Relaxed structures: In0.8125Ga0.1875As/Al0.625Ga0.375As0.5625Sb0.4375 on InP(001)

Each layer is strained to the substrate's lattice, and an alloy is one quasirandom cell.

A superlattice of the two layers (Al15As36Ga14In19Sb12), relaxed in r2SCAN:
96
Lattice="8.3226 0 0 0 8.3226 0 0 0 35.9497" pbc="T T T"
Ga 4.162 4.2 0.684
In 4.183 8.288 0.725
In 8.318 4.189 0.858
In 8.277 8.299 0.954
As 2.223 4.174 2.202
As 6.101 4.261 2.261
As 2.142 8.319 2.343
As 6.152 8.215 2.451
In 2.153 2.128 3.824
In 6.174 2.13 3.818
In 2.136 6.202 3.842
Ga 6.168 6.184 3.833
As 8.217 6.217 5.218
As 0.002 2.089 5.294
As 4.252 6.136 5.39
As 4.165 2.181 5.474
In 8.309 4.173 6.844
In 8.301 8.297 6.837
Ga 4.18 4.176 6.879
In 4.177 8.3 6.878
As 2.176 4.173 8.302
As 6.151 4.159 8.327
As 6.24 0 8.448
As 2.079 8.315 8.422
In 2.125 6.2 9.946
In 6.202 6.199 9.947
In 2.127 2.126 9.953
In 6.205 2.123 9.954
As 0 6.213 11.442
As 8.316 2.106 11.469
As 4.181 2.186 11.612
As 4.167 6.138 11.582
In 8.293 4.176 13.049
In 4.179 8.307 13.048
In 8.299 8.305 12.986
Ga 4.191 4.181 13.07
As 2.057 0 14.538
As 2.17 4.163 14.463
As 6.158 4.253 14.593
As 6.261 8.221 14.623
In 2.087 2.103 16.056
In 6.24 2.071 16.078
In 2.076 6.221 16.058
Ga 6.235 6.246 16.081
As 4.241 6.262 17.544
As 4.152 2.06 17.64
As 8.235 6.235 17.568
As 0.012 2.074 17.659
Al 4.177 4.183 18.881
Al 8.299 4.174 18.949
Al 0.07 8.297 18.99
Al 4.103 8.302 18.952
As 2.115 8.291 20.401
Sb 2.11 4.187 20.475
Sb 6.202 4.165 20.532
Sb 6.219 8.313 20.509
Ga 2.156 1.957 21.889
Al 2.186 6.379 21.952
Ga 6.14 2.068 22.071
Ga 6.135 6.25 22.096
As 4.095 2.045 23.427
Sb 0.04 2.045 23.462
Sb 0.033 6.279 23.485
As 4.111 6.282 23.495
Al 4.048 4.134 24.789
Ga 4.143 0.035 24.896
Al 0.147 4.157 25.001
Ga 0.001 0.006 25.077
As 6.188 0.021 26.348
Sb 6.203 4.14 26.347
As 2.124 0.017 26.36
As 2.16 4.137 26.379
Al 2.186 6.253 27.684
Ga 6.222 1.972 27.844
Al 2.107 2.061 27.762
Al 6.122 6.362 27.789
As 0.038 2.018 29.181
As 4.13 2.041 29.179
Sb 0.03 6.285 29.211
As 4.115 6.29 29.194
Al 4.152 4.153 30.464
Al 4.05 0.019 30.603
Al 0.004 4.033 30.594
Al 0.135 0.109 30.766
Sb 6.183 0.029 32.142
Sb 2.129 4.138 32.122
Sb 6.19 4.137 32.106
As 2.167 0.044 32.189
Al 2.205 6.333 33.599
Ga 2.215 2.028 33.684
Ga 6.096 2.097 33.721
Ga 6.136 6.233 33.663
Sb 0.016 6.28 35.049
Sb 8.312 2.049 35.103
As 4.151 6.168 35.111
As 4.16 2.158 35.21
